Relaxed surfaces of CsAuIn3Tl (P4/nmm)

Miller indices refer to the conventional cell with roughly a = 4.8 Å, c = 15.9 Å. A slab's termination, or an adsorbate's site, needn't be the most stable one. Unless it was free, the lattice is the bulk crystal's, which may come from another functional.

A (001) slab (2 Au, 2 Cs, 6 In and 2 Tl atoms), relaxed in r2SCAN+rVV10:
12
Lattice="4.8042 0 0 0 4.8042 0 0 0 29.1913" pbc="T T F"
Cs 2.402 0 8.141
Tl 0 2.402 9.63
In 0 0 11.487
In 2.402 2.402 11.487
Au 2.402 0 13.076
In 0 0 14.596
In 2.402 2.402 14.596
Au 0 2.402 16.116
In 0 0 17.705
In 2.402 2.402 17.705
Tl 2.402 0 19.561
Cs 0 2.402 21.05

A (100) slab (6 Au, 6 Cs, 18 In and 6 Tl atoms), relaxed in r2SCAN+rVV10 with the first 12 atoms held:
36
Lattice="4.8042 0 0 0 15.6831 0 0 0 28.3904" pbc="T T F"
In 0 0 12.994
Au 2.402 1.535 12.994
In 0 3.119 12.994
Cs 2.402 6.406 12.994
Tl 2.402 10.693 12.994
In 0 12.564 12.994
In 2.402 0 15.396
In 2.402 3.119 15.396
Tl 0 4.99 15.396
Cs 0 9.277 15.396
In 2.402 12.564 15.396
Au 0 14.148 15.396
Cs 2.402 5.811 7.392
Tl 2.402 10.799 7.748
In 0 2.87 8.173
In 0 12.705 8.163
In 0 15.583 8.163
Au 2.402 1.461 8.391
Tl 0 5.011 10.346
Cs 0 9.365 10.311
In 2.402 12.495 10.45
In 2.402 3.138 10.672
Au 0 14.112 10.678
In 2.402 15.608 10.684
In 0 0.075 17.707
Au 2.402 1.571 17.713
In 0 12.545 17.718
In 0 3.188 17.941
Tl 2.402 10.672 18.044
Cs 2.402 6.318 18.079
Au 0 14.223 19.999
In 2.402 0.1 20.228
In 2.402 2.978 20.228
In 2.402 12.813 20.217
Tl 0 4.884 20.643
Cs 0 9.873 20.999

A (201) slab (10 Au, 10 Cs, 30 In and 10 Tl atoms), relaxed in r2SCAN+rVV10 with the first 20 atoms held:
60
Lattice="4.8042 0 0 0 31.732 0 0 0 27.8172" pbc="T T F"
In 2.402 1.992 12.006
In 0 17.858 12.006
Tl 0 3.841 12.29
Cs 2.402 21.107 12.504
Cs 0 8.079 12.939
Tl 2.402 25.345 13.153
In 2.402 11.329 13.436
In 0 27.195 13.436
Au 0 12.894 13.676
In 2.402 14.411 13.909
In 0 30.277 13.909
Au 2.402 0.062 14.141
In 0 1.628 14.381
In 2.402 17.494 14.381
Tl 0 19.343 14.664
Cs 2.402 4.877 14.878
Cs 0 23.582 15.313
Tl 2.402 9.116 15.528
In 0 10.965 15.811
In 2.402 26.831 15.811
Cs 0 9.961 7.424
Tl 2.402 26.49 7.815
In 0 28.133 8.694
In 2.402 12.388 8.895
In 2.402 15.35 9.102
In 0 30.964 9.09
Au 0 13.782 9.151
Au 2.402 0.661 9.568
Cs 2.402 5.21 9.56
In 0 2.182 9.665
In 2.402 18.189 9.675
Tl 0 20.085 9.744
Cs 0 24.407 10.016
Tl 2.402 9.815 10.503
In 2.402 27.489 10.889
In 0 11.666 11.11
Au 0 29.081 11.378
In 2.402 30.536 11.629
In 0 14.823 11.673
Au 2.402 16.298 11.848
Au 0 28.391 15.969
In 2.402 29.866 16.144
In 0 14.153 16.188
Au 2.402 15.608 16.439
In 2.402 1.29 16.707
In 0 17.199 16.928
Tl 0 3.142 17.315
Cs 2.402 20.282 17.802
Tl 2.402 24.604 18.073
In 0 26.499 18.142
In 2.402 10.774 18.153
Au 0 12.296 18.25
Cs 0 7.746 18.257
In 2.402 13.725 18.727
In 0 29.338 18.715
Au 2.402 30.906 18.666
In 0 0.569 18.922
In 2.402 16.555 19.123
Tl 0 18.199 20.003
Cs 2.402 2.996 20.393

A (310) slab (14 Au, 14 Cs, 42 In and 14 Tl atoms), relaxed in r2SCAN+rVV10 with the first 30 atoms held:
84
Lattice="15.1921 0 0 0 15.6831 0 0 0 27.0145" pbc="T T F"
Au 11.394 1.535 11.988
Tl 3.798 4.99 11.988
Cs 11.394 6.406 11.988
Cs 3.798 9.277 11.988
Tl 11.394 10.693 11.988
Au 3.798 14.148 11.988
In 1.519 0 12.748
In 9.115 0 12.748
In 1.519 3.119 12.748
In 9.115 3.119 12.748
In 1.519 12.564 12.748
In 9.115 12.564 12.748
Au 6.836 1.535 13.507
Tl 14.433 4.99 13.507
Cs 6.836 6.406 13.507
Cs 14.433 9.277 13.507
Tl 6.836 10.693 13.507
Au 14.433 14.148 13.507
In 4.558 0 14.267
In 12.154 0 14.267
In 4.558 3.119 14.267
In 12.154 3.119 14.267
In 4.558 12.564 14.267
In 12.154 12.564 14.267
Au 2.279 1.535 15.026
Tl 9.875 4.99 15.026
Cs 2.279 6.406 15.026
Cs 9.875 9.277 15.026
Tl 2.279 10.693 15.026
Au 9.875 14.148 15.026
Cs 7.459 1.68 7.624
Cs 12.93 10.33 7.916
In 14.499 0.368 8.187
In 15.128 3.19 8.286
Tl 5.412 14.21 8.544
Tl 12.662 4.988 8.665
In 0.277 13.291 8.668
Au 12.747 14.133 9.192
In 2.314 15.367 9.58
In 10.494 0.035 9.686
Au 4.567 1.241 9.699
In 10.554 2.993 9.688
In 2.669 3.177 9.662
In 10.485 12.617 9.683
Cs 8.129 9.583 9.842
In 3.157 12.42 9.819
Cs 0.754 6.467 9.996
Tl 0.756 10.675 10.171
Tl 8.293 4.971 10.288
Au 8.296 14.102 10.522
Au 0.525 1.54 10.652
In 13.53 3.236 11.144
In 6.104 3.059 11.163
In 6.041 12.501 11.224
In 13.706 12.497 11.31
In 13.566 15.671 11.34
In 6.171 15.589 11.439
In 15.098 0.094 15.575
In 7.703 0.012 15.674
In 7.563 3.186 15.705
In 0.036 3.182 15.79
In 7.739 12.447 15.871
In 15.165 12.625 15.851
Au 5.552 14.143 16.362
Au 12.973 1.581 16.492
Tl 12.976 10.712 16.726
Tl 5.321 5.008 16.844
Cs 5.322 9.216 17.019
In 2.92 3.263 17.195
Cs 13.14 6.1 17.172
In 10.784 3.066 17.331
In 10.715 12.69 17.327
Au 1.51 14.443 17.315
In 10.775 15.648 17.328
In 3.763 0.316 17.435
In 3.408 12.506 17.353
Au 8.522 1.551 17.822
In 5.8 2.392 18.347
Tl 8.607 10.695 18.349
Tl 0.665 1.473 18.471
In 6.141 12.493 18.729
In 6.77 15.315 18.827
Cs 8.339 5.353 19.099
Cs 13.81 14.003 19.39

A (210) slab (10 Au, 10 Cs, 30 In and 10 Tl atoms), relaxed in r2SCAN+rVV10 with the first 24 atoms held:
60
Lattice="10.7425 0 0 0 15.6831 0 0 0 26.0482" pbc="T T F"
In 3.223 0 11.413
In 3.223 3.119 11.413
Tl 8.594 4.99 11.413
Cs 8.594 9.277 11.413
In 3.223 12.564 11.413
Au 8.594 14.148 11.413
In 6.445 0 12.487
Au 1.074 1.535 12.487
In 6.445 3.119 12.487
Cs 1.074 6.406 12.487
Tl 1.074 10.693 12.487
In 6.445 12.564 12.487
In 9.668 0 13.561
In 9.668 3.119 13.561
Tl 4.297 4.99 13.561
Cs 4.297 9.277 13.561
In 9.668 12.564 13.561
Au 4.297 14.148 13.561
In 2.148 0 14.635
Au 7.52 1.535 14.635
In 2.148 3.119 14.635
Cs 7.52 6.406 14.635
Tl 7.52 10.693 14.635
In 2.148 12.564 14.635
Cs 10.4 14.938 6.696
Tl 9.332 10.741 7.934
In 3.752 0.345 8.213
In 4.213 3.185 8.305
Cs 2.185 9.829 8.412
In 4.646 13.237 8.481
Au 9.116 1.463 9.07
Tl 2.061 5.116 9.135
In 6.947 15.492 9.141
In 7.123 3.259 9.225
In 7.576 12.653 9.248
Au 2.072 14.093 9.366
Cs 5.495 6.603 9.694
Tl 5.372 10.753 10.102
In 10.663 12.485 10.159
In 0.126 3.13 10.3
Au 5.276 1.51 10.496
In 0.065 15.594 10.511
In 5.306 0.089 15.537
Au 0.095 14.173 15.553
In 5.245 12.554 15.748
In 5.451 3.198 15.889
Tl -0.001 4.93 15.946
Cs 10.619 9.081 16.354
Au 3.299 1.59 16.683
In 8.538 3.03 16.8
In 8.991 12.424 16.824
In 9.167 0.191 16.907
Tl 3.31 10.567 16.913
Au 6.998 14.22 16.979
In 0.726 2.446 17.567
Cs 3.186 5.854 17.636
In 1.159 12.498 17.744
In 1.62 15.338 17.836
Tl 6.781 4.942 18.114
Cs 5.713 0.745 19.353

A (223) slab (14 Au, 14 Cs, 42 In and 14 Tl atoms), relaxed in r2SCAN+rVV10 with the first 30 atoms held:
84
Lattice="6.7941 0 0 3.3971 32.9803 0 0 0 27.3759" pbc="T T F"
Cs 5.096 8.299 11.709
Tl 8.493 20.186 11.999
Tl 1.699 9.645 12.146
In 3.397 14.916 12.073
In 6.794 14.916 12.073
Cs 5.096 21.533 12.437
Au 8.493 32.865 12.547
In 3.397 27.915 12.724
In 6.794 27.915 12.724
In 3.397 17.882 13.036
In 6.794 17.882 13.036
Au 5.096 12.931 13.214
Cs 8.493 24.264 13.324
Tl 1.699 3.171 13.614
In 3.397 30.881 13.688
In 6.794 30.881 13.688
Tl 5.096 25.611 13.762
Cs 5.096 4.518 14.052
Au 1.699 15.85 14.162
In 3.397 10.9 14.34
In 6.794 10.9 14.34
In 3.397 0.867 14.652
In 6.794 0.867 14.652
Au 8.493 28.896 14.829
Cs 1.699 7.249 14.939
Tl 5.096 19.136 15.23
In 3.397 13.866 15.303
In 6.794 13.866 15.303
Tl 5.096 8.596 15.377
Cs 8.493 20.483 15.667
Cs 1.699 12.205 7.206
Cs 1.699 2.95 7.29
In 3.585 32.216 7.408
In 6.606 32.216 7.408
Cs 8.493 22.099 8.388
Tl 5.096 13.203 8.561
Au 8.493 30.636 8.623
Tl 5.096 1.49 8.733
Tl 5.096 20.604 8.784
In 3.311 15.779 8.899
In 6.88 15.779 8.899
In 3.609 28.823 9.363
In 6.582 28.823 9.363
Au 1.699 0.666 9.731
Cs 5.096 25.288 9.728
In 3.192 18.592 9.765
In 6.999 18.592 9.765
Au 1.699 13.823 10.206
Tl 8.493 26.695 10.358
In 3.331 31.752 10.608
In 6.861 31.752 10.608
Au 5.096 16.86 11.001
In 3.491 11.849 11.05
In 6.7 11.849 11.05
In 3.466 2.046 11.418
In 6.725 2.046 11.418
Au 5.096 29.887 11.7
Au 5.096 31.875 15.675
In 3.328 26.736 15.958
In 6.863 26.736 15.958
In 3.303 16.933 16.326
In 6.888 16.933 16.326
Au 1.699 11.922 16.375
In 3.331 30.009 16.767
In 6.861 30.009 16.767
Tl 5.096 2.086 17.018
Au 5.096 14.958 17.17
Cs 1.699 3.493 17.648
In 3.602 10.189 17.611
In 6.589 10.189 17.611
Au 5.096 28.116 17.645
In 3.609 32.939 18.013
In 6.582 32.939 18.013
In 3.483 13.002 18.476
In 6.708 13.002 18.476
Tl 1.699 8.178 18.592
Tl 8.493 27.291 18.643
Tl 1.699 15.579 18.815
Au 8.493 31.125 18.753
Cs 5.096 6.683 18.988
In 3.585 29.546 19.968
In 6.606 29.546 19.968
Cs 5.096 25.831 20.086
Cs 5.096 16.577 20.17

A (101) slab (6 Au, 6 Cs, 18 In and 6 Tl atoms), relaxed in r2SCAN+rVV10 with the first 16 atoms held:
36
Lattice="4.8042 0 0 0 16.4024 0 0 0 30.7866" pbc="T T F"
Tl 2.402 8.817 12.783
In 2.402 0.871 12.862
In 0 10.606 13.331
Tl 0 2.66 13.41
In 0 13.588 14.245
Cs 0 6.76 14.665
Au 2.402 15.056 14.694
In 0 0.168 15.158
In 2.402 9.903 15.628
Cs 2.402 3.311 16.121
Au 0 11.417 16.092
In 2.402 12.885 16.542
Tl 2.402 7.41 17.377
In 2.402 15.867 17.455
In 0 9.199 17.925
Tl 0 1.253 18.003
Tl 2.402 10.707 7.742
In 0 12.294 8.775
In 0 15.012 9.603
Cs 0 8.568 9.761
Au 2.402 16.394 10.22
In 0 1.446 10.526
Cs 2.402 4.38 10.877
In 2.402 11.345 10.905
Au 0 12.809 11.589
In 2.402 14.249 11.992
In 0 12.224 18.795
Au 2.402 13.664 19.198
Cs 0 5.691 19.909
In 0 15.128 19.882
In 2.402 8.625 20.26
Au 0 10.079 20.567
Cs 2.402 1.502 21.026
In 2.402 11.461 21.184
In 2.402 14.179 22.012
Tl 0 15.765 23.045

A (201) slab (10 Au, 10 Cs, 30 In and 10 Tl atoms), relaxed in r2SCAN+rVV10 with the first 24 atoms held:
60
Lattice="4.8042 0 0 0 31.732 0 0 0 29.7628" pbc="T T F"
Cs 0 24.309 12.724
Tl 2.402 9.843 12.939
In 0 11.692 13.222
In 2.402 27.558 13.222
Au 0 29.124 13.462
In 0 14.775 13.694
In 2.402 30.641 13.694
Au 2.402 16.292 13.927
In 2.402 1.992 14.166
In 0 17.858 14.166
Tl 0 3.841 14.45
Cs 2.402 21.107 14.664
Cs 0 8.079 15.099
Tl 2.402 25.345 15.313
In 2.402 11.329 15.596
In 0 27.195 15.596
Au 0 12.894 15.836
In 2.402 14.411 16.069
In 0 30.277 16.069
Au 2.402 0.062 16.301
In 0 1.628 16.541
In 2.402 17.494 16.541
Tl 0 19.343 16.824
Cs 2.402 4.877 17.038
Tl 2.402 11.013 7.664
In 0 12.738 8.461
In 0 15.547 8.939
Cs 2.402 21.545 9.117
Au 2.402 17.034 9.38
In 0 18.476 9.351
Cs 0 9.184 9.976
Tl 2.402 26.127 10.376
In 2.402 12.085 10.712
In 0 28.041 10.831
Au 0 13.624 11.178
In 0 30.946 11.226
In 2.402 15.118 11.379
Au 2.402 0.732 11.632
In 0 2.199 11.73
Cs 2.402 5.156 11.675
In 2.402 18.272 11.902
Tl 0 20.168 11.862
Tl 2.402 9.018 17.901
In 0 10.915 17.861
In 2.402 26.987 18.033
Cs 0 24.03 18.088
Au 0 28.454 18.13
In 0 14.068 18.384
In 2.402 29.973 18.537
Au 2.402 15.562 18.585
In 2.402 1.146 18.931
In 0 17.102 19.051
Tl 0 3.059 19.386
Cs 2.402 20.002 19.787
In 2.402 10.711 20.412
Au 0 12.152 20.383
Cs 0 7.641 20.646
In 2.402 13.639 20.824
In 2.402 16.448 21.302
Tl 0 18.173 22.099

A (201) slab (16 Au, 16 Cs, 48 In and 16 Tl atoms), relaxed in r2SCAN+rVV10 with the first 22 atoms held:
96
Lattice="4.8042 0 0 0 31.732 0 0 0 36.886" pbc="T T F"
Au 2.402 0.062 16.301
In 0 1.628 16.541
In 2.402 17.494 16.541
Tl 0 19.343 16.824
Cs 2.402 4.877 17.038
Cs 0 23.582 17.473
Tl 2.402 9.116 17.688
In 0 10.965 17.971
In 2.402 26.831 17.971
Au 0 28.397 18.211
In 0 14.048 18.443
In 2.402 29.914 18.443
Au 2.402 15.565 18.675
In 2.402 1.264 18.915
In 0 17.13 18.915
Tl 0 3.114 19.198
Cs 2.402 20.379 19.413
Cs 0 7.352 19.848
Tl 2.402 24.618 20.062
In 2.402 10.601 20.345
In 0 26.467 20.345
Au 0 12.167 20.585
Tl 2.402 11.1 7.407
In 0 12.753 8.406
In 0 15.51 8.907
Cs 2.402 21.391 8.973
In 0 18.385 9.404
Au 2.402 16.945 9.463
Cs 0 9.191 9.731
Tl 2.402 26.188 10.046
In 2.402 12.176 10.435
In 0 27.993 10.829
Au 0 13.598 11.228
In 0 30.798 11.3
Cs 2.402 4.903 11.402
In 2.402 15.061 11.494
Au 2.402 0.54 11.836
In 0 1.968 11.838
Tl 0 20.207 11.785
In 2.402 18.272 11.933
Cs 0 24.379 12.372
Tl 2.402 9.978 12.553
In 2.402 27.466 12.935
In 0 11.68 13.289
Au 0 28.944 13.611
In 0 14.821 13.786
In 2.402 30.418 13.862
Au 2.402 16.304 13.99
In 0 17.95 14.119
Tl 0 3.883 14.212
In 2.402 1.98 14.27
Cs 2.402 21.128 14.577
Cs 0 8.101 14.867
Tl 2.402 25.349 15.136
In 2.402 11.266 15.5
In 0 27.084 15.708
Au 0 12.875 15.862
In 2.402 14.373 16.092
In 0 30.279 16.114
In 2.402 13.683 20.772
In 0 29.589 20.794
Au 2.402 31.086 21.024
In 2.402 16.878 21.178
In 0 0.963 21.386
Tl 0 18.612 21.75
Cs 2.402 4.128 22.019
Cs 0 22.833 22.309
In 0 10.25 22.616
Tl 2.402 8.346 22.674
In 2.402 26.011 22.767
Au 0 27.657 22.896
In 0 13.543 23.024
In 2.402 29.141 23.1
Au 2.402 15.017 23.275
In 2.402 0.549 23.597
In 0 16.495 23.951
Tl 0 2.251 24.333
Cs 2.402 19.582 24.514
In 2.402 10.261 25.048
In 0 25.689 24.953
Au 0 11.689 25.05
Tl 2.402 23.755 25.101
In 0 28.9 25.392
Cs 0 7.326 25.484
In 2.402 13.163 25.587
Au 2.402 30.363 25.658
In 2.402 15.969 26.057
In 0 0.053 26.451
Tl 0 17.773 26.84
Cs 2.402 3.039 27.155
Au 0 27.017 27.423
In 2.402 25.576 27.482
Cs 0 22.57 27.913
In 2.402 28.451 27.979
In 2.402 31.209 28.48
Tl 0 1.129 29.479

A (301) slab (14 Au, 14 Cs, 42 In and 14 Tl atoms), relaxed in r2SCAN+rVV10 with the first 29 atoms held:
84
Lattice="4.8042 0 0 0 47.294 0 0 0 27.242" pbc="T T F"
In 0 46.806 11.883
Au 2.402 1.039 12.039
Cs 0 24.587 12.029
In 0 2.614 12.2
In 2.402 27.857 12.363
Cs 2.402 5.885 12.534
Au 0 29.433 12.524
In 2.402 30.96 12.68
Tl 2.402 10.15 12.969
In 2.402 34.062 12.996
In 0 12.011 13.159
Tl 0 35.924 13.186
In 0 15.114 13.476
Au 2.402 16.641 13.632
Cs 0 40.189 13.622
In 0 18.216 13.793
In 2.402 43.459 13.956
Cs 2.402 21.487 14.127
Au 0 45.035 14.117
In 2.402 46.562 14.273
In 2.402 2.37 14.59
Tl 2.402 25.752 14.562
Tl 0 4.232 14.78
In 0 27.613 14.752
In 0 30.716 15.069
Cs 0 8.497 15.215
Au 2.402 32.243 15.225
In 0 33.818 15.386
In 2.402 11.767 15.549
Tl 2.402 11.036 7.591
Tl 0 36.186 7.947
Cs 0 41.384 8.062
In 2.402 34.312 8.335
In 0 12.738 8.368
Cs 2.402 21.587 8.577
In 0 15.584 8.665
Au 2.402 17.069 9.101
In 0 18.536 9.052
In 2.402 44.158 9.241
In 2.402 47.153 9.357
Au 0 45.552 9.463
Tl 2.402 26.321 9.602
In 2.402 2.715 9.688
Tl 0 4.638 9.851
Cs 0 9.045 9.875
In 0 28.27 9.926
In 0 31.189 10.206
Au 2.402 32.657 10.508
In 0 34.291 10.533
In 2.402 12.179 10.601
Cs 2.402 37.565 10.677
Au 0 13.789 11.012
Tl 2.402 41.785 11.117
In 2.402 15.266 11.193
Tl 0 20.427 11.411
In 2.402 18.526 11.497
In 0 43.657 11.614
Au 0 13.332 15.63
In 2.402 14.817 15.733
Cs 2.402 36.989 15.979
In 2.402 17.993 16.141
Tl 2.402 41.253 16.345
In 0 43.212 16.291
In 0 46.437 16.511
Tl 0 19.873 16.64
Au 2.402 0.658 16.808
In 0 2.14 17.153
In 2.402 27.502 17.196
Au 0 28.981 17.213
Cs 0 24.486 17.368
In 2.402 30.492 17.528
In 2.402 33.397 17.82
Cs 2.402 4.998 17.923
Tl 2.402 9.64 17.921
In 0 11.542 17.892
Au 2.402 15.974 18.205
In 0 14.406 18.329
Tl 0 35.238 18.286
In 0 17.377 18.381
In 2.402 43.258 18.628
Au 0 44.735 18.671
In 2.402 46.316 19.025
Cs 0 40.248 19.242
Cs 2.402 19.885 19.715

A (302) slab (14 Au, 14 Cs, 42 In and 14 Tl atoms), relaxed in r2SCAN+rVV10 with the first 34 atoms held:
84
Lattice="4.8042 0 0 0 48.0204 0 0 0 28.5753" pbc="T T F"
In 2.402 17.941 12.166
In 0 30.732 12.326
Tl 0 19.774 12.54
In 2.402 43.523 12.487
Au 2.402 32.236 12.633
Au 0 45.075 12.804
Tl 2.402 9.516 12.897
In 0 33.787 12.95
In 2.402 46.579 13.111
In 0 11.349 13.271
Cs 0 23.975 13.398
Cs 2.402 37.008 13.608
In 2.402 1.614 13.735
In 0 14.405 13.895
Tl 0 3.447 14.109
In 2.402 27.196 14.056
Au 2.402 15.908 14.202
Au 0 28.748 14.373
In 0 17.46 14.519
Tl 2.402 41.209 14.466
In 2.402 30.251 14.68
In 0 43.042 14.84
Cs 0 7.648 14.967
Cs 2.402 20.681 15.177
In 2.402 33.307 15.304
In 0 46.098 15.464
In 2.402 10.869 15.625
Tl 0 35.14 15.678
Au 2.402 47.602 15.771
Au 0 12.42 15.942
Tl 2.402 24.882 16.035
In 0 1.133 16.088
In 2.402 13.924 16.249
In 0 26.715 16.409
Tl 2.402 10.908 7.664
Cs 0 26.074 7.975
In 0 12.562 8.547
In 0 15.354 9.124
Tl 2.402 42.625 9.338
In 2.402 28.438 9.544
Au 2.402 16.755 9.66
In 0 18.271 9.83
Au 0 29.808 9.781
Cs 0 8.944 9.871
Cs 2.402 21.294 9.897
In 2.402 31.406 9.852
In 0 44.316 10.097
In 2.402 34.226 10.595
In 0 47.12 10.704
In 2.402 11.829 10.752
Tl 0 36.11 10.782
Tl 2.402 25.808 11.05
Au 2.402 0.547 11.164
In 0 2.041 11.287
Au 0 13.352 11.305
Cs 0 40.423 11.304
Cs 2.402 4.97 11.496
In 2.402 14.8 11.633
In 0 27.631 11.743
In 2.402 17.025 16.832
In 0 29.856 16.942
Cs 0 39.686 17.079
Cs 2.402 4.233 17.272
Au 2.402 31.304 17.27
In 2.402 42.615 17.288
Au 0 44.109 17.411
Tl 0 18.848 17.526
Tl 2.402 8.546 17.793
In 0 32.827 17.823
In 2.402 45.556 17.872
In 0 10.43 17.98
In 2.402 0.34 18.478
In 0 13.25 18.724
Cs 0 23.362 18.678
In 2.402 26.385 18.746
Cs 2.402 35.712 18.704
Au 2.402 14.848 18.794
Au 0 27.901 18.916
In 0 16.218 19.031
Tl 0 2.031 19.237
In 2.402 29.302 19.452
In 2.402 32.094 20.028
Cs 2.402 18.582 20.6
Tl 0 33.748 20.911

A (301) slab (14 Au, 14 Cs, 42 In and 14 Tl atoms), relaxed in r2SCAN+rVV10 with the first 34 atoms held:
84
Lattice="4.8042 0 0 0 47.294 0 0 0 28.0366" pbc="T T F"
Cs 2.402 21.487 11.881
Au 0 45.035 11.871
In 2.402 46.562 12.027
In 2.402 2.37 12.344
Tl 2.402 25.752 12.317
Tl 0 4.232 12.534
In 0 27.613 12.507
In 0 30.716 12.823
Cs 0 8.497 12.969
Au 2.402 32.243 12.979
In 0 33.818 13.14
In 2.402 11.767 13.303
Au 0 13.343 13.464
Cs 2.402 37.088 13.474
In 2.402 14.87 13.62
In 2.402 17.972 13.937
Tl 2.402 41.354 13.91
Tl 0 19.834 14.127
In 0 43.215 14.1
In 0 46.318 14.417
Au 2.402 0.551 14.572
Cs 0 24.099 14.562
In 0 2.126 14.733
In 2.402 27.369 14.896
Cs 2.402 5.397 15.067
Au 0 28.945 15.057
In 2.402 30.472 15.213
Tl 2.402 9.662 15.503
In 2.402 33.574 15.53
In 0 11.523 15.693
Tl 0 35.436 15.72
In 0 14.626 16.01
Au 2.402 16.153 16.166
Cs 0 39.701 16.156
Cs 0 10.163 7.374
Tl 2.402 42.251 8.553
In 2.402 12.66 8.736
In 2.402 15.627 8.799
Au 0 14.064 8.959
Tl 0 20.451 9.047
In 2.402 18.505 9.161
Cs 0 25.094 9.175
In 0 43.96 9.262
In 0 46.817 9.509
Cs 2.402 5.51 9.753
Au 2.402 1.01 9.893
In 0 2.497 9.968
In 2.402 27.996 10.099
Tl 2.402 10.142 10.443
Au 0 29.454 10.373
In 2.402 31.018 10.364
In 2.402 33.932 10.688
Tl 0 35.89 10.76
Cs 0 40.275 10.814
In 0 12.019 10.974
In 0 15.261 11.42
In 0 18.378 11.416
Au 2.402 16.735 11.468
In 2.402 43.438 11.558
In 0 17.75 16.479
In 2.402 42.81 16.621
Au 0 44.453 16.569
In 2.402 45.927 16.616
In 2.402 1.875 17.063
Cs 2.402 20.913 17.223
Tl 2.402 25.298 17.277
In 0 27.256 17.349
Tl 0 3.752 17.593
In 0 30.17 17.673
Au 2.402 31.734 17.663
In 0 33.192 17.938
In 2.402 11.397 18.069
Au 0 12.884 18.144
Cs 0 8.384 18.284
In 2.402 14.37 18.527
In 2.402 17.228 18.775
Cs 2.402 36.094 18.862
In 0 42.683 18.876
Tl 2.402 40.737 18.99
Au 2.402 47.124 19.077
In 0 45.561 19.237
In 0 1.234 19.3
Tl 0 18.937 19.483
Cs 2.402 3.731 20.662

A (111) slab (8 Au, 8 Cs, 24 In and 8 Tl atoms), relaxed in r2SCAN+rVV10 with the first 19 atoms held:
48
Lattice="6.7941 0 0 3.3971 16.0468 0 0 0 28.9853" pbc="T T F"
In 3.397 13.889 12.17
In 6.794 13.889 12.17
Cs 5.096 7.269 12.474
In 3.397 0.89 12.83
In 6.794 0.89 12.83
Tl 8.493 8.653 12.774
Au 5.096 12.03 13.505
Au 8.493 15.03 14.155
In 3.397 10.122 14.83
In 6.794 10.122 14.83
Tl 1.699 2.36 14.887
Cs 5.096 3.743 15.186
In 3.397 13.17 15.49
In 6.794 13.17 15.49
Cs 1.699 6.55 15.794
Tl 5.096 7.934 16.094
In 3.397 0.171 16.151
In 6.794 0.171 16.151
Au 8.493 11.311 16.825
Cs 5.096 4.461 7.536
In 3.324 11.601 8.209
In 6.867 11.601 8.209
Tl 1.699 3.188 8.29
Cs 8.493 8.042 8.666
In 3.483 14.422 8.921
In 6.708 14.422 8.921
Tl 5.096 9.319 9.153
In 3.574 1.226 9.442
In 6.617 1.226 9.442
Au 8.493 12.657 10.387
Au 5.096 15.725 10.962
Tl 5.096 3.08 11.37
In 3.478 10.75 11.432
In 6.714 10.75 11.432
Cs 1.699 4.463 11.745
Au 5.096 14.32 17.359
In 3.236 9.255 18.072
In 6.955 9.255 18.072
Tl 5.096 1.8 18.314
In 3.353 12.573 18.723
In 6.839 12.573 18.723
Cs 1.699 3.377 19.026
Au 5.096 10.65 19.416
In 3.651 15.837 19.379
In 6.54 15.837 19.379
Tl 1.699 7.3 19.697
Au 8.493 14.176 20.127
Cs 5.096 7.767 21.366

A (113) slab (8 Au, 8 Cs, 24 In and 8 Tl atoms), relaxed in r2SCAN+rVV10 with the first 18 atoms held:
48
Lattice="6.7941 0 0 3.3971 18.7035 0 0 0 29.4464" pbc="T T F"
Cs 8.493 17.596 12.517
Au 5.096 11.661 12.711
In 3.397 9.448 13.299
In 6.794 9.448 13.299
Au 5.096 7.236 13.887
Cs 1.699 1.301 14.081
In 3.397 4.982 14.448
In 6.794 4.982 14.448
Tl 8.493 14.558 14.593
Tl 5.096 2.488 14.853
In 3.397 12.063 14.998
In 6.794 12.063 14.998
Cs 5.096 15.745 15.365
Au 8.493 9.81 15.559
In 3.397 7.597 16.147
In 6.794 7.597 16.147
Au 1.699 5.385 16.735
Cs 8.493 18.153 16.93
Cs 1.698 5.11 7.973
In 3.153 8.647 8.705
In 7.038 8.647 8.705
Tl 5.096 6.375 8.794
Au 5.095 10.483 8.883
In 3.209 11.369 10.591
In 6.983 11.369 10.591
Cs 5.096 3.299 11.09
Au 1.698 9.022 11.191
In 3.475 6.868 11.461
In 6.716 6.868 11.461
Tl 5.095 16.206 11.608
Tl 1.699 4.444 11.976
In 3.315 13.858 12.097
In 6.875 13.859 12.097
In 3.479 3.188 17.349
In 6.713 3.187 17.35
Tl 5.096 12.602 17.471
Tl 1.699 0.84 17.838
In 3.319 10.178 17.985
In 6.872 10.178 17.985
Au 5.096 8.024 18.256
Cs 8.493 13.747 18.357
In 3.586 5.677 18.855
In 6.605 5.677 18.856
Au 1.699 6.563 20.563
In 3.641 8.399 20.741
In 6.55 8.399 20.741
Tl 8.493 10.67 20.652
Cs 5.096 11.936 21.473
